Triclinic Ag2ZnSiSeS3 from first principles

This crystal was derived from Ag2ZnSiSe4 (I-4; itself a constructed crystal) by replacing 75% of the Se by S in an ordered pattern.

How was it computed?
We optimised the atoms and lattice with plane-wave r2SCAN in our DFT code. For comparison we relaxed it with the hybrid HSE06 (VASP) and PBEsol (our DFT code).

Computing times, on virtual CPUs of a shared AMD EPYC server
Method | k-points | One run
r2SCAN (our DFT code) | 6×6×6 | 3.1 min on 1 CPU
PBEsol (our DFT code) | 6×6×6 | 1.8 min on 1 CPU
HSE06 (VASP) | 3×3×3 | not given
One run is the wall time to compute the 8-atom cell from scratch, at fixed geometry with those k-points, plus any analysis of its bands, orbitals and charges, which differs between methods. Semilocal runs correct the energies, forces and stresses of HSE06 (VASP) for a coarse k-mesh, and a single run's time leaves them out.

The formation energy's elemental references include the S8 molecule. The HSE06 k-mesh is coarse, which can put its gap about 0.05 eV off.

Where are the atoms?
The crystal is triclinic (P1). Its primitive cell in extended XYZ format, in Å:
8
Lattice="-2.9508 2.8592 5.189 2.8734 -2.8594 5.148 2.9542 2.8626 -5.1891" pbc="T T T"
Si -0.042 2.815 2.611
Zn 0.009 -0.031 5.158
S 1.486 -1.188 6.55
S 1.784 1.297 -1.345
S 1.149 1.497 3.801
Se 1.339 4.072 1.301
Ag 2.786 -2.742 5.04
Ag 2.953 0.006 2.645

What does the calculation predict?
Property | r2SCAN | HSE06 | PBEsol
Band gap (eV) | 1.92 | 2.59 | 1.37
Formation energy (eV/atom) | −0.590 | −0.581 | −0.474
Volume per atom (Å³) | 21.54 | 21.81 | 20.91
Bulk modulus (GPa) | n/a | n/a | 67
Harmonic-mean electron mass (m_e) | 0.203 | 0.207 | 0.168
Long-wavelength refractive index | 2.48 | n/a | 2.71

In r2SCAN the gap is indirect; the valence edge is mainly S p, Ag d and Se p; the conduction edge is mainly Ag s and S s.

What is known of its stability?
At 0 K, r2SCAN finds a vibration that is very soft or unstable. Its r2SCAN energy of mixing from Ag2ZnSiSe4 and Ag2ZnSiS4 in the I-4 structure is +3 meV/atom.